Relaxed structures: Fm-3m CaSe(100) on I-42m Cu2HgSiTe4(001)

2 cells of CaSe(100) on 1 of Cu2HgSiTe4(001), with [010] along [100]; the film is strained by +3.4% and +3.4% in the plane and −1.1% along its normal. The learned potential PET-MAD placed the film on the substrate, for up to three pairs of terminations. DFT then relaxed up to 6 Å on each side of the interface, with the rest of the substrate held and the rest of the film rigid, and the same atoms of each slab alone.

The interface (14 Ca, 8 Cu, 4 Hg, 14 Se, 4 Si and 16 Te atoms), relaxed in r2SCAN+rVV10:
60
Lattice="6.1213 0 0 0 6.1213 0 0 0 56" pbc="T T F"
Cu 3.059 0.046 7.187
Te 4.968 1.529 7.215
Te 1.196 4.625 7.215
Hg 3.053 3.045 8.713
Si 6.12 6.12 8.879
Te 1.426 1.411 10.439
Te 4.687 4.707 10.431
Cu 3.061 0 11.784
Cu 0 3.061 11.784
Te 4.463 1.659 13.135
Te 1.659 4.463 13.135
Hg 0 0 14.733
Si 3.061 3.061 14.733
Te 1.659 1.659 16.33
Te 4.463 4.463 16.33
Cu 3.061 0 17.681
Cu 0 3.061 17.681
Te 4.719 1.402 19.031
Te 1.402 4.719 19.031
Si 0 0 20.629
Hg 3.061 3.061 20.629
Te 1.402 1.402 22.227
Te 4.719 4.719 22.227
Cu 3.061 0 23.578
Cu 0 3.061 23.578
Te 4.448 1.674 24.922
Te 1.661 4.457 24.913
Si 3.028 3.056 26.544
Hg 6.09 6.104 26.472
Te 1.766 1.498 28.093
Te 4.452 4.477 28.072
Cu 5.826 2.589 29.074
Se 4.938 1.774 31.162
Se 1.783 4.839 31.227
Ca 1.875 1.782 31.293
Ca 4.853 4.848 31.277
Ca 1.829 4.854 34.131
Se 1.866 1.792 34.168
Ca 4.93 1.805 34.155
Se 4.888 4.862 34.159
Ca 1.846 1.797 37.076
Se 4.907 1.797 37.076
Se 1.846 4.857 37.076
Ca 4.907 4.857 37.076
Se 1.846 1.797 40.004
Ca 4.907 1.797 40.004
Ca 1.846 4.857 40.004
Se 4.907 4.857 40.004
Ca 1.846 1.797 42.933
Se 4.907 1.797 42.933
Se 1.846 4.857 42.933
Ca 4.907 4.857 42.933
Se 1.845 1.798 45.84
Se 4.906 4.859 45.84
Ca 4.912 1.8 45.883
Ca 1.852 4.861 45.883
Ca 1.85 1.799 48.702
Ca 4.91 4.859 48.702
Se 4.908 1.8 48.812
Se 1.848 4.86 48.812

The strained slab of Fm-3m CaSe(100) alone (14 Ca and 14 Se atoms), relaxed in r2SCAN+rVV10:
28
Lattice="6.1213 0 0 0 6.1213 0 0 0 30.72" pbc="T T F"
Se 4.902 1.798 6.552
Se 1.842 4.859 6.552
Ca 1.844 1.797 6.663
Ca 4.904 4.857 6.663
Se 1.841 1.797 9.524
Ca 4.904 1.796 9.482
Ca 1.843 4.857 9.482
Se 4.902 4.858 9.524
Ca 1.841 1.796 12.432
Se 4.902 1.796 12.432
Se 1.841 4.857 12.432
Ca 4.902 4.857 12.432
Se 1.841 1.796 15.36
Ca 4.902 1.796 15.36
Ca 1.841 4.857 15.36
Se 4.902 4.857 15.36
Ca 1.841 1.796 18.288
Se 4.902 1.796 18.288
Se 1.841 4.857 18.288
Ca 4.902 4.857 18.288
Se 1.841 1.797 21.196
Ca 4.908 1.799 21.238
Ca 1.847 4.86 21.238
Se 4.901 4.858 21.196
Ca 1.845 1.798 24.057
Ca 4.906 4.858 24.057
Se 4.904 1.799 24.168
Se 1.843 4.859 24.168
